Relaxed structures from a DFT study of Ru(EtCp)2 adsorbed on bare monoclinic HfO2(-111)

They can include metastable forms and reference structures, such as a clean host or a free molecule. Learned potentials proposed many of the starting structures, and made any amorphous part.

A slab (C14H18Hf36O72Ru), relaxed in r2SCAN+rVV10 with the first 36 atoms held:
141
Lattice="11.8704 0 0 -4.9449 11.0328 0 0 0 33" pbc="T T F"
O 7.925 3.174 5
O 2.319 6.852 5
O -3.286 10.529 5
O 10.59 0.415 5.448
O 4.985 4.093 5.448
O -0.62 7.771 5.448
O 4.385 0.5 5.553
O -1.22 4.177 5.553
O 5.045 7.855 5.553
O 8.164 0.628 5.949
Hf 9.442 2.306 5.904
O 2.559 4.306 5.949
Hf 3.837 5.984 5.904
O -3.046 7.983 5.949
Hf -1.768 9.662 5.904
O 1.771 1.988 6.135
O 8.036 5.665 6.135
O 2.431 9.343 6.135
Hf 3.791 2.556 6.16
Hf -1.815 6.234 6.16
Hf 4.451 9.911 6.16
Hf 6.25 0.095 6.445
Hf 0.579 0.316 6.425
Hf 0.645 3.773 6.445
Hf 6.844 3.994 6.425
Hf 6.91 7.45 6.445
Hf 1.239 7.671 6.425
O 5.826 2.099 6.943
O 0.221 5.776 6.943
O 6.486 9.454 6.943
O -0.571 2.208 7.154
O 5.695 5.886 7.154
O 0.089 9.564 7.154
O 8.513 3.061 7.492
O 2.908 6.738 7.492
O -2.697 10.416 7.492
O 3.736 2.902 8.133
O -1.866 6.572 8.125
O 4.398 10.251 8.13
O 6.638 0.183 8.495
O 1.037 3.86 8.5
O 7.294 7.538 8.493
O 0.228 0.266 8.733
O 6.49 3.941 8.734
O 0.886 7.617 8.736
Hf 5.485 2.026 9.03
Hf -0.11 5.698 9.033
Hf 6.144 9.378 9.032
O 4.212 0.431 9.183
O -1.387 4.105 9.192
O 4.869 7.787 9.193
Hf -0.287 2.241 9.277
Hf 5.979 5.92 9.275
Hf 0.374 9.597 9.272
Hf 8.542 3.539 9.499
Hf 2.93 7.211 9.507
Hf -2.67 10.897 9.497
O 9.644 1.669 9.575
O 4.043 5.351 9.59
O -1.564 9.027 9.586
Hf 8.372 0.079 9.738
Hf -2.842 7.434 9.728
Hf 2.765 3.763 9.756
O 1.763 1.842 10.05
O 8.031 5.513 10.037
O 2.423 9.194 10.039
O 7.222 1.92 10.278
O 1.62 5.596 10.294
O -3.99 9.279 10.272
O 4.51 2.873 10.644
O -1.112 6.547 10.618
O 5.179 10.237 10.645
O -0.269 2.706 11.29
O 6.042 6.449 11.27
O 0.418 10.117 11.274
O 8.843 3.568 11.62
O 3.213 7.268 11.638
O -2.38 10.928 11.615
O 8.04 0.006 11.828
O -3.173 7.367 11.82
O 2.415 3.684 11.852
Hf 1.421 1.781 12.335
Hf 7.62 2.004 12.329
Hf 7.682 5.467 12.34
Hf 2.079 9.14 12.329
Hf -3.597 9.366 12.323
Hf 2.02 5.692 12.375
O 0.846 7.487 12.517
O 0.224 0.121 12.637
Hf 4.48 3.221 12.609
O 6.5 3.79 12.611
Hf -1.151 6.905 12.575
Hf 5.131 10.582 12.614
O 0.071 5.157 12.801
O 5.717 1.472 12.872
Hf -1.186 3.48 12.877
Hf 5.089 7.155 12.863
O 6.371 8.843 12.856
Hf -0.519 10.827 12.868
O 3.992 5.268 13.057
O 9.473 1.6 13.245
O -1.736 8.962 13.224
O 3.27 1.673 13.324
O -2.344 5.375 13.322
O 3.937 9.053 13.326
O 0.348 2.609 13.782
O 6.603 6.275 13.778
O 0.984 9.925 13.777
H 1.575 4.098 14.787
H 0.743 6.719 14.901
H 5.053 3.799 15.044
C 2.132 4.947 15.182
C 1.693 6.327 15.221
H -0.764 4.583 15.522
H 3.727 2.791 15.672
H 9.91 3.266 15.692
C 3.421 4.887 15.813
C 4.315 3.692 15.864
C 2.709 7.099 15.873
H 2.67 8.165 16.042
C -1.407 4.047 16.225
C 3.767 6.211 16.229
H 9.73 4.759 16.607
H 4.683 6.493 16.725
H 0.081 2.651 16.895
H 5.742 2.653 17.117
C 5.117 3.546 17.152
Ru 1.902 5.557 17.223
C -0.565 3.419 17.33
H 5.77 4.406 17.308
H -0.809 6.342 17.933
H -1.226 2.907 18.04
H 4.446 3.472 18.008
C 0.288 4.392 18.086
C 0.033 5.785 18.314
H 1.978 3.102 18.783
C 1.516 4.078 18.759
C 1.094 6.321 19.105
C 2.014 5.264 19.381
H 1.184 7.345 19.434
H 2.92 5.346 19.962

A slab (C14H18Hf36O72Ru), relaxed in r2SCAN+rVV10 with the first 36 atoms held:
141
Lattice="11.8704 0 0 -4.9449 11.0328 0 0 0 33" pbc="T T F"
O 7.925 3.174 5
O 2.319 6.852 5
O -3.286 10.529 5
O 10.59 0.415 5.448
O 4.985 4.093 5.448
O -0.62 7.771 5.448
O 4.385 0.5 5.553
O -1.22 4.177 5.553
O 5.045 7.855 5.553
O 8.164 0.628 5.949
Hf 9.442 2.306 5.904
O 2.559 4.306 5.949
Hf 3.837 5.984 5.904
O -3.046 7.983 5.949
Hf -1.768 9.662 5.904
O 1.771 1.988 6.135
O 8.036 5.665 6.135
O 2.431 9.343 6.135
Hf 3.791 2.556 6.16
Hf -1.815 6.234 6.16
Hf 4.451 9.911 6.16
Hf 6.25 0.095 6.445
Hf 0.579 0.316 6.425
Hf 0.645 3.773 6.445
Hf 6.844 3.994 6.425
Hf 6.91 7.45 6.445
Hf 1.239 7.671 6.425
O 5.826 2.099 6.943
O 0.221 5.776 6.943
O 6.486 9.454 6.943
O -0.571 2.208 7.154
O 5.695 5.886 7.154
O 0.089 9.564 7.154
O 8.513 3.061 7.492
O 2.908 6.738 7.492
O -2.697 10.416 7.492
O 3.74 2.899 8.128
O -1.871 6.575 8.135
O 4.397 10.244 8.132
O 6.638 0.18 8.495
O 1.026 3.862 8.496
O 7.302 7.536 8.5
O 0.223 0.26 8.735
O 6.493 3.941 8.736
O 0.884 7.621 8.732
Hf 5.487 2.022 9.032
Hf -0.129 5.709 9.043
Hf 6.15 9.375 9.032
O 4.21 0.434 9.181
O -1.393 4.107 9.204
O 4.875 7.786 9.192
Hf -0.288 2.241 9.272
Hf 5.982 5.919 9.272
Hf 0.37 9.597 9.274
Hf 8.538 3.534 9.501
Hf 2.936 7.216 9.495
Hf -2.672 10.901 9.496
O 9.639 1.667 9.569
O 4.044 5.348 9.579
O -1.567 9.033 9.588
Hf 8.372 0.075 9.74
Hf 2.765 3.756 9.733
Hf -2.825 7.429 9.764
O 1.758 1.848 10.026
O 2.42 9.191 10.044
O 8.028 5.515 10.054
O 7.216 1.911 10.28
O 1.623 5.6 10.265
O -3.988 9.271 10.284
O 4.512 2.873 10.645
O 5.178 10.236 10.649
O -1.095 6.563 10.66
O -0.273 2.692 11.286
O 6.008 6.408 11.279
O 0.415 10.119 11.273
O 8.819 3.554 11.614
O 3.23 7.248 11.616
O -2.405 10.961 11.609
O 8.035 0.002 11.832
O 2.422 3.682 11.821
O -3.175 7.357 11.867
Hf 1.405 1.79 12.343
Hf 7.605 2 12.331
Hf 7.676 5.451 12.334
Hf 1.996 5.684 12.312
Hf 2.069 9.136 12.33
Hf -3.605 9.378 12.324
Hf 4.458 3.23 12.611
O 6.475 3.793 12.61
O 0.879 7.467 12.586
Hf 5.12 10.575 12.619
O 0.212 0.115 12.66
Hf -1.147 6.887 12.678
O 0.083 5.137 12.782
O 6.351 8.826 12.847
O 5.703 1.486 12.884
Hf -1.195 3.468 12.874
Hf 5.075 7.15 12.864
Hf -0.536 10.841 12.863
O 9.463 1.596 13.239
O 3.855 5.277 13.229
O -1.725 9.022 13.159
O 3.265 1.697 13.322
O -2.352 5.321 13.316
O 3.918 9.04 13.333
O 0.331 2.61 13.781
O 6.579 6.257 13.774
O 0.975 9.929 13.769
H 8.177 7.636 14.695
H -0.316 8.211 14.793
C -0.675 7.318 15.294
H 1.223 6.125 15.517
H 4.593 0.825 15.634
C -3.229 7.942 15.644
H -2.939 8.993 15.555
H -1.137 10.257 15.692
C 0.176 6.249 15.755
C -1.998 7.115 15.866
C 4.268 0.016 16.293
H 1.266 10.151 16.366
H 6.749 8.46 16.543
C -0.608 5.379 16.562
C -1.932 5.908 16.628
H 7.174 6.763 16.711
C 7.58 7.775 16.722
H 3.492 0.426 16.943
H -0.26 4.474 17.037
C 0.508 10.495 17.074
H 9.116 5.467 17.169
Ru -0.54 7.4 17.441
H 5.907 0.276 17.654
H 7.991 7.978 17.714
C 0.173 9.377 18.015
H 2.127 8.305 18.188
C 1.092 8.384 18.486
H -1.991 9.689 18.512
C -1.084 9.121 18.654
C 0.41 7.523 19.398
C -0.941 7.978 19.5
H 0.838 6.681 19.92
H -1.713 7.542 20.114

A slab (C14H18Hf36O72Ru), relaxed in r2SCAN+rVV10 with the first 36 atoms held:
141
Lattice="11.8704 0 0 -4.9449 11.0328 0 0 0 33" pbc="T T F"
O 7.925 3.174 5
O 2.319 6.852 5
O -3.286 10.529 5
O 10.59 0.415 5.448
O 4.985 4.093 5.448
O -0.62 7.771 5.448
O 4.385 0.5 5.553
O -1.22 4.177 5.553
O 5.045 7.855 5.553
O 8.164 0.628 5.949
Hf 9.442 2.306 5.904
O 2.559 4.306 5.949
Hf 3.837 5.984 5.904
O -3.046 7.983 5.949
Hf -1.768 9.662 5.904
O 1.771 1.988 6.135
O 8.036 5.665 6.135
O 2.431 9.343 6.135
Hf 3.791 2.556 6.16
Hf -1.815 6.234 6.16
Hf 4.451 9.911 6.16
Hf 6.25 0.095 6.445
Hf 0.579 0.316 6.425
Hf 0.645 3.773 6.445
Hf 6.844 3.994 6.425
Hf 6.91 7.45 6.445
Hf 1.239 7.671 6.425
O 5.826 2.099 6.943
O 0.221 5.776 6.943
O 6.486 9.454 6.943
O -0.571 2.208 7.154
O 5.695 5.886 7.154
O 0.089 9.564 7.154
O 8.513 3.061 7.492
O 2.908 6.738 7.492
O -2.697 10.416 7.492
O 3.738 2.89 8.131
O -1.867 6.577 8.131
O 4.396 10.251 8.13
O 6.637 0.182 8.497
O 1.033 3.858 8.495
O 7.296 7.536 8.498
O 0.226 0.263 8.735
O 6.492 3.94 8.733
O 0.887 7.618 8.733
Hf 5.488 2.021 9.033
Hf -0.121 5.702 9.032
Hf 6.145 9.382 9.042
O 4.213 0.43 9.198
O -1.394 4.11 9.181
O 4.876 7.783 9.202
Hf -0.288 2.24 9.271
Hf 5.979 5.917 9.272
Hf 0.376 9.596 9.271
Hf 8.539 3.542 9.496
Hf 2.934 7.214 9.499
Hf -2.672 10.886 9.503
O 9.645 1.676 9.584
O 4.035 5.345 9.565
O -1.561 9.024 9.578
Hf 8.377 0.077 9.747
Hf 2.768 3.757 9.736
Hf -2.841 7.438 9.745
O 1.764 1.834 10.044
O 8.031 5.519 10.042
O 2.422 9.193 10.047
O 7.222 1.92 10.281
O 1.612 5.593 10.278
O -3.982 9.273 10.28
O 4.52 2.886 10.646
O -1.093 6.556 10.648
O 5.156 10.237 10.639
O -0.247 2.769 11.267
O 5.994 6.362 11.283
O 0.409 10.088 11.277
O 8.826 3.578 11.618
O 3.221 7.232 11.613
O -2.372 10.918 11.629
O 8.04 0.011 11.844
O 2.433 3.682 11.826
O -3.181 7.367 11.837
Hf 1.417 1.785 12.312
Hf 7.613 2.012 12.332
Hf 7.678 5.463 12.339
Hf 2.004 5.679 12.33
Hf 2.071 9.137 12.337
Hf -3.609 9.368 12.354
O 0.197 0.134 12.486
Hf 4.466 3.223 12.615
Hf -1.14 6.908 12.615
O 0.88 7.469 12.623
Hf 5.121 10.574 12.632
O 6.487 3.793 12.655
O 6.332 8.822 12.743
O 5.698 1.478 12.843
Hf -1.187 3.481 12.86
O 0.098 5.157 12.867
Hf 5.073 7.153 12.862
Hf -0.52 10.829 12.864
O 9.47 1.626 13.241
O 3.863 5.272 13.237
O -1.711 8.945 13.22
O 3.265 1.685 13.326
O -2.336 5.367 13.331
O 3.912 9.021 13.303
O 0.327 2.582 13.761
O 6.605 6.291 13.769
O 0.995 9.956 13.774
H -0.129 0.933 15.117
H 4.36 7.391 15.312
H -3.017 10.211 15.28
C -4.067 9.975 15.399
C 6.718 10.914 15.36
C 5.516 10.184 15.648
C 7.273 8.687 15.741
H 4.52 10.602 15.715
H 7.834 7.77 15.828
C 5.857 8.81 15.903
H 6.215 6.014 16.197
C 4.889 7.715 16.227
H 4.087 8.127 16.846
C 5.518 6.496 16.884
H 4.752 5.769 17.158
Ru 6.861 10.089 17.36
H 6.059 6.788 17.786
H 3.537 10.075 18.11
H 1.109 1.44 18.567
C 0.659 0.495 18.83
H -2.539 10.129 18.911
C 11.138 0.26 19.043
H 10.357 1.001 18.966
C -3.601 10.288 19.011
C 3.476 9.939 19.192
C 7.298 9.294 19.338
H 4.747 8.202 19.351
H 2.576 9.365 19.415
C 6.004 9.907 19.361
H 7.501 8.252 19.538
H 3.359 10.925 19.644
C 4.717 9.231 19.72
H 4.654 9.157 20.813

A slab (C14H18Hf36O72Ru), relaxed in r2SCAN+rVV10 with the first 36 atoms held:
141
Lattice="11.8704 0 0 -4.9449 11.0328 0 0 0 33" pbc="T T F"
O 7.925 3.174 5
O 2.319 6.852 5
O -3.286 10.529 5
O 10.59 0.415 5.448
O 4.985 4.093 5.448
O -0.62 7.771 5.448
O 4.385 0.5 5.553
O -1.22 4.177 5.553
O 5.045 7.855 5.553
O 8.164 0.628 5.949
Hf 9.442 2.306 5.904
O 2.559 4.306 5.949
Hf 3.837 5.984 5.904
O -3.046 7.983 5.949
Hf -1.768 9.662 5.904
O 1.771 1.988 6.135
O 8.036 5.665 6.135
O 2.431 9.343 6.135
Hf 3.791 2.556 6.16
Hf -1.815 6.234 6.16
Hf 4.451 9.911 6.16
Hf 6.25 0.095 6.445
Hf 0.579 0.316 6.425
Hf 0.645 3.773 6.445
Hf 6.844 3.994 6.425
Hf 6.91 7.45 6.445
Hf 1.239 7.671 6.425
O 5.826 2.099 6.943
O 0.221 5.776 6.943
O 6.486 9.454 6.943
O -0.571 2.208 7.154
O 5.695 5.886 7.154
O 0.089 9.564 7.154
O 8.513 3.061 7.492
O 2.908 6.738 7.492
O -2.697 10.416 7.492
O 3.738 2.892 8.131
O -1.867 6.578 8.131
O 4.397 10.253 8.131
O 6.639 0.182 8.496
O 1.032 3.859 8.495
O 7.297 7.537 8.498
O 0.225 0.263 8.735
O 6.492 3.939 8.734
O 0.886 7.618 8.734
Hf 5.488 2.02 9.033
Hf -0.121 5.701 9.031
Hf 6.145 9.382 9.042
O 4.213 0.431 9.194
O -1.396 4.11 9.178
O 4.875 7.783 9.195
Hf -0.288 2.24 9.271
Hf 5.979 5.917 9.271
Hf 0.376 9.597 9.271
Hf 8.54 3.54 9.497
Hf 2.934 7.215 9.499
Hf -2.672 10.888 9.502
O 9.647 1.674 9.588
O 4.037 5.346 9.569
O -1.56 9.025 9.581
Hf 8.377 0.074 9.75
Hf 2.768 3.758 9.736
Hf -2.841 7.438 9.746
O 1.763 1.837 10.041
O 8.03 5.518 10.043
O 2.423 9.193 10.046
O 7.223 1.917 10.283
O 1.612 5.594 10.277
O -3.981 9.274 10.279
O 4.518 2.882 10.646
O -1.094 6.554 10.648
O 5.154 10.227 10.644
O -0.244 2.778 11.265
O 5.999 6.379 11.279
O 0.416 10.098 11.274
O 8.827 3.577 11.618
O 3.222 7.236 11.612
O -2.37 10.927 11.625
O 8.043 0.007 11.849
O 2.433 3.684 11.826
O -3.182 7.368 11.838
Hf 1.417 1.788 12.311
Hf 7.614 2.011 12.332
Hf 7.676 5.462 12.335
Hf 2.004 5.681 12.329
Hf 2.073 9.138 12.341
Hf -3.606 9.373 12.348
O 0.195 0.138 12.47
Hf 4.465 3.225 12.615
O 6.486 3.794 12.639
Hf -1.139 6.909 12.613
O 0.879 7.472 12.617
Hf 5.126 10.572 12.637
O 5.701 1.482 12.849
O 6.345 8.825 12.765
Hf -1.186 3.483 12.859
O 0.098 5.16 12.871
Hf 5.074 7.154 12.861
Hf -0.519 10.834 12.859
O 9.474 1.624 13.238
O 3.864 5.278 13.234
O -1.707 8.952 13.199
O 3.266 1.688 13.325
O -2.339 5.367 13.328
O 3.916 9.013 13.315
O 0.325 2.581 13.76
O 6.594 6.28 13.768
O 0.99 9.954 13.774
H -0.313 0.945 15.092
H 8.525 7.089 15.071
H -2.992 10.565 15.316
C -3.99 10.162 15.435
C 6.668 10.93 15.358
H -1.466 8.651 15.644
C 5.581 10.046 15.669
H 4.533 10.309 15.717
C 7.556 8.813 15.823
C -3.371 7.666 16.003
C 6.133 8.756 15.962
H 5.574 7.873 16.235
C -1.961 8.065 16.421
H -1.352 7.177 16.607
H 8.065 6.98 16.737
H -1.978 8.663 17.334
Ru 6.906 10.208 17.387
H 0.844 1.726 18.509
H 6.506 7.051 18.574
C 0.505 0.746 18.805
H 10.152 0.983 18.91
C 11.021 0.352 19.017
C -3.615 10.637 19.041
H -2.538 10.607 18.961
H -3.071 7.928 19.243
C 7.422 9.531 19.405
C 6.07 10.004 19.385
C 6.855 7.069 19.608
H 5.192 9.417 19.606
H 7.275 6.091 19.848
C 7.893 8.167 19.806
H 5.987 7.221 20.251
H 8.192 8.197 20.861

The free adsorbate (C14H18Ru), relaxed in r2SCAN+rVV10:
33
C14H18Ru
Ru 0.019 0.766 0.208
C 1.91 1.413 -0.66
C 1.569 0.126 -1.189
C 2.383 -1.128 -1.115
C 3.223 -1.251 0.149
C 0.327 0.274 -1.888
C -0.095 1.635 -1.786
C 0.887 2.341 -1.025
H 2.79 1.646 -0.08
H 1.707 -1.984 -1.198
H 3.039 -1.173 -1.993
H 3.964 -0.453 0.213
H 3.76 -2.201 0.169
H 2.59 -1.189 1.035
H -0.191 -0.517 -2.41
H -0.992 2.057 -2.211
H 0.861 3.389 -0.771
C -1.852 0.96 1.307
C -1.572 -0.431 1.103
C -2.439 -1.436 0.412
C -3.282 -0.858 -0.718
C -0.333 -0.711 1.765
C 0.147 0.492 2.365
C -0.795 1.528 2.081
H -2.715 1.492 0.937
H -1.801 -2.238 0.029
H -3.1 -1.9 1.154
H -2.644 -0.371 -1.458
H -3.99 -0.116 -0.347
H -3.856 -1.641 -1.215
H 0.146 -1.679 1.806
H 1.057 0.601 2.935
H -0.722 2.557 2.398
